Relaxed crystal structures

SrCN2 (Pnnm), relaxed in r2SCAN+rVV10:
{"group": "Pnnm", "cell": {"a": 5.285, "b": 6.192, "c": 3.924}, "sites": [["Sr", "2a", 0, 0, 0], ["C", "2c", 0, 0.5, 0], ["N", "4g", 0.196, 0.3926, 0]]}

SrCN2 (Pnnm), relaxed in r2SCAN+rVV10:
{"group": "Pnnm", "cell": {"a": 5.371, "b": 18.785, "c": 3.946}, "sites": [["Sr", "2a", 0, 0, 0], ["Sr", "4g", 0.7697, 0.1706, 0.5], ["C", "2c", 0, 0.5, 0], ["C", "4g", 0.2719, 0.167, 0], ["N", "4g", 0.6979, 0.0329, 0.5], ["N", "4g", 0.0706, 0.136, 0], ["N", "4g", 0.4697, 0.2002, 0]]}

SrCN2 (Pnma), relaxed in r2SCAN+rVV10:
{"group": "Pnma", "cell": {"a": 37.57, "b": 3.949, "c": 5.429}, "sites": [["Sr", "4c", 0.5421, 0.25, 0.3802], ["Sr", "4c", 0.6258, 0.75, 0.1326], ["Sr", "4c", 0.7109, 0.25, 0.8988], ["C", "4c", 0.5418, 0.75, 0.8794], ["C", "4c", 0.6266, 0.25, 0.6344], ["C", "4c", 0.7087, 0.75, 0.4], ["N", "4c", 0.5268, 0.75, 0.6783], ["N", "4c", 0.5569, 0.75, 0.0805], ["N", "4c", 0.6112, 0.25, 0.4345], ["N", "4c", 0.6419, 0.25, 0.8347], ["N", "4c", 0.6941, 0.75, 0.1976], ["N", "4c", 0.7245, 0.75, 0.5989]]}

SrCN2 (Pnnm), relaxed in r2SCAN:
{"group": "Pnnm", "cell": {"a": 5.433, "b": 31.425, "c": 3.976}, "sites": [["Sr", "2a", 0, 0, 0], ["Sr", "4g", 0.7543, 0.1007, 0.5], ["Sr", "4g", 0.5172, 0.2028, 0], ["C", "2c", 0, 0.5, 0], ["C", "4g", 0.2558, 0.1014, 0], ["C", "4g", 0.0178, 0.2004, 0.5], ["N", "4g", 0.701, 0.0179, 0.5], ["N", "4g", 0.0561, 0.083, 0], ["N", "4g", 0.4557, 0.1197, 0], ["N", "4g", 0.816, 0.1828, 0.5], ["N", "4g", 0.2164, 0.2193, 0.5]]}

SrCN2 (Pnma), relaxed in r2SCAN+rVV10:
{"group": "Pnma", "cell": {"a": 25.096, "b": 3.947, "c": 5.386}, "sites": [["Sr", "4c", 0.5629, 0.25, 0.378], ["Sr", "4c", 0.691, 0.75, 0.1519], ["C", "4c", 0.5642, 0.75, 0.8805], ["C", "4c", 0.6877, 0.25, 0.6532], ["N", "4c", 0.5401, 0.75, 0.6815], ["N", "4c", 0.5881, 0.75, 0.0798], ["N", "4c", 0.6648, 0.25, 0.4517], ["N", "4c", 0.7123, 0.25, 0.8512]]}

SrCN2 (Pnnm), relaxed in r2SCAN:
{"group": "Pnnm", "cell": {"a": 5.406, "b": 18.81, "c": 3.973}, "sites": [["Sr", "2a", 0, 0, 0], ["Sr", "4g", 0.7629, 0.1705, 0.5], ["C", "2c", 0, 0.5, 0], ["C", "4g", 0.2641, 0.1671, 0], ["N", "4g", 0.6986, 0.0319, 0.5], ["N", "4g", 0.0626, 0.1369, 0], ["N", "4g", 0.4623, 0.1994, 0]]}
